Relaxed structures from a DFT study of a single Ir adatom on Ir(111) with Mg in a quarter of its top layer

They can include metastable forms and reference structures, such as a clean host or a free molecule. Learned potentials proposed many of the starting structures, and made any amorphous part.

A clean slab (Ir60Mg4), relaxed in r2SCAN+rVV10 with the first 32 atoms held:
64
Lattice="10.8442 0 0 5.4221 9.3913 0 0 0 22.1" pbc="T T F"
Ir 1.355 0.783 2
Ir 4.067 0.783 2
Ir 6.778 0.783 2
Ir 9.489 0.783 2
Ir 2.711 3.13 2
Ir 5.422 3.13 2
Ir 8.133 3.13 2
Ir 10.844 3.13 2
Ir 4.067 5.478 2
Ir 6.778 5.478 2
Ir 9.489 5.478 2
Ir 12.2 5.478 2
Ir 5.422 7.826 2
Ir 8.133 7.826 2
Ir 10.844 7.826 2
Ir 13.555 7.826 2
Ir 2.711 1.565 4.214
Ir 5.422 1.565 4.214
Ir 8.133 1.565 4.214
Ir 10.844 1.565 4.214
Ir 4.067 3.913 4.214
Ir 6.778 3.913 4.214
Ir 9.489 3.913 4.214
Ir 12.2 3.913 4.214
Ir 5.422 6.261 4.214
Ir 8.133 6.261 4.214
Ir 10.844 6.261 4.214
Ir 13.555 6.261 4.214
Ir 6.778 8.609 4.214
Ir 9.489 8.609 4.214
Ir 12.2 8.609 4.214
Ir 14.911 8.609 4.214
Ir 0.005 0.003 6.396
Ir 2.706 0.003 6.396
Ir 5.427 0.003 6.396
Ir 8.128 0.003 6.396
Ir 1.355 2.342 6.396
Ir 4.067 2.348 6.427
Ir 6.778 2.342 6.396
Ir 9.489 2.348 6.427
Ir 2.716 4.699 6.396
Ir 5.417 4.699 6.396
Ir 8.138 4.699 6.396
Ir 10.839 4.699 6.396
Ir 4.067 7.038 6.396
Ir 6.778 7.043 6.427
Ir 9.489 7.038 6.396
Ir 12.2 7.043 6.427
Ir 4.067 0.789 8.552
Ir 9.489 0.789 8.552
Ir 2.717 3.127 8.552
Ir 5.417 3.127 8.552
Ir 8.139 3.127 8.552
Ir 10.839 3.127 8.552
Ir 6.778 5.485 8.552
Ir 12.2 5.485 8.552
Ir 5.428 7.823 8.552
Ir 8.128 7.823 8.552
Ir 10.85 7.823 8.552
Ir 13.55 7.823 8.552
Mg 1.355 0.783 9.04
Mg 6.778 0.783 9.04
Mg 4.067 5.478 9.04
Mg 9.489 5.478 9.04

A clean slab (Ir60Mg4), relaxed in PBEsol with the first 32 atoms held:
64
Lattice="10.834 0 0 5.417 9.3825 0 0 0 22.0792" pbc="T T F"
Ir 1.354 0.782 1.998
Ir 4.063 0.782 1.998
Ir 6.771 0.782 1.998
Ir 9.48 0.782 1.998
Ir 2.708 3.127 1.998
Ir 5.417 3.127 1.998
Ir 8.126 3.127 1.998
Ir 10.834 3.127 1.998
Ir 4.063 5.473 1.998
Ir 6.771 5.473 1.998
Ir 9.48 5.473 1.998
Ir 12.188 5.473 1.998
Ir 5.417 7.819 1.998
Ir 8.126 7.819 1.998
Ir 10.834 7.819 1.998
Ir 13.543 7.819 1.998
Ir 2.708 1.564 4.21
Ir 5.417 1.564 4.21
Ir 8.126 1.564 4.21
Ir 10.834 1.564 4.21
Ir 4.063 3.909 4.21
Ir 6.771 3.909 4.21
Ir 9.48 3.909 4.21
Ir 12.188 3.909 4.21
Ir 5.417 6.255 4.21
Ir 8.126 6.255 4.21
Ir 10.834 6.255 4.21
Ir 13.543 6.255 4.21
Ir 6.771 8.601 4.21
Ir 9.48 8.601 4.21
Ir 12.188 8.601 4.21
Ir 14.897 8.601 4.21
Ir 0.005 0.003 6.389
Ir 2.703 0.003 6.389
Ir 5.423 0.003 6.389
Ir 8.12 0.003 6.389
Ir 1.354 2.339 6.389
Ir 4.063 2.346 6.419
Ir 6.771 2.339 6.389
Ir 9.48 2.346 6.419
Ir 2.714 4.694 6.389
Ir 5.412 4.694 6.389
Ir 8.131 4.694 6.389
Ir 10.828 4.694 6.389
Ir 4.063 7.031 6.389
Ir 6.771 7.037 6.419
Ir 9.48 7.031 6.389
Ir 12.188 7.037 6.419
Ir 4.063 0.787 8.54
Ir 9.48 0.787 8.54
Ir 2.713 3.125 8.54
Ir 5.413 3.125 8.54
Ir 8.13 3.125 8.54
Ir 10.83 3.125 8.54
Ir 6.771 5.478 8.54
Ir 12.188 5.478 8.54
Ir 5.421 7.816 8.54
Ir 8.121 7.816 8.54
Ir 10.838 7.816 8.54
Ir 13.538 7.816 8.54
Mg 1.354 0.782 9.035
Mg 6.771 0.782 9.035
Mg 4.063 5.473 9.035
Mg 9.48 5.473 9.035

A clean slab (Ir60Mg4), relaxed in RPBE with the first 32 atoms held:
64
Lattice="10.9924 0 0 5.4962 9.5197 0 0 0 22.4021" pbc="T T F"
Ir 1.374 0.793 2.027
Ir 4.122 0.793 2.027
Ir 6.87 0.793 2.027
Ir 9.618 0.793 2.027
Ir 2.748 3.173 2.027
Ir 5.496 3.173 2.027
Ir 8.244 3.173 2.027
Ir 10.992 3.173 2.027
Ir 4.122 5.553 2.027
Ir 6.87 5.553 2.027
Ir 9.618 5.553 2.027
Ir 12.366 5.553 2.027
Ir 5.496 7.933 2.027
Ir 8.244 7.933 2.027
Ir 10.992 7.933 2.027
Ir 13.741 7.933 2.027
Ir 2.748 1.587 4.271
Ir 5.496 1.587 4.271
Ir 8.244 1.587 4.271
Ir 10.992 1.587 4.271
Ir 4.122 3.967 4.271
Ir 6.87 3.967 4.271
Ir 9.618 3.967 4.271
Ir 12.367 3.967 4.271
Ir 5.496 6.346 4.271
Ir 8.244 6.346 4.271
Ir 10.992 6.346 4.271
Ir 13.741 6.346 4.271
Ir 6.87 8.726 4.271
Ir 9.618 8.726 4.271
Ir 12.366 8.726 4.271
Ir 15.115 8.726 4.271
Ir 0.005 0.003 6.478
Ir 2.743 0.003 6.478
Ir 5.501 0.003 6.478
Ir 8.24 0.003 6.478
Ir 1.374 2.374 6.478
Ir 4.122 2.38 6.512
Ir 6.87 2.374 6.478
Ir 9.618 2.38 6.512
Ir 2.753 4.763 6.478
Ir 5.492 4.763 6.478
Ir 8.249 4.763 6.478
Ir 10.988 4.763 6.478
Ir 4.122 7.134 6.478
Ir 6.87 7.14 6.512
Ir 9.618 7.134 6.478
Ir 12.367 7.14 6.512
Ir 4.122 0.798 8.667
Ir 9.618 0.798 8.667
Ir 2.752 3.171 8.667
Ir 5.492 3.171 8.667
Ir 8.248 3.171 8.667
Ir 10.988 3.171 8.667
Ir 6.87 5.558 8.667
Ir 12.367 5.558 8.667
Ir 5.5 7.931 8.667
Ir 8.24 7.931 8.667
Ir 10.996 7.931 8.667
Ir 13.736 7.931 8.667
Mg 1.374 0.793 9.138
Mg 6.87 0.793 9.138
Mg 4.122 5.553 9.138
Mg 9.618 5.553 9.138
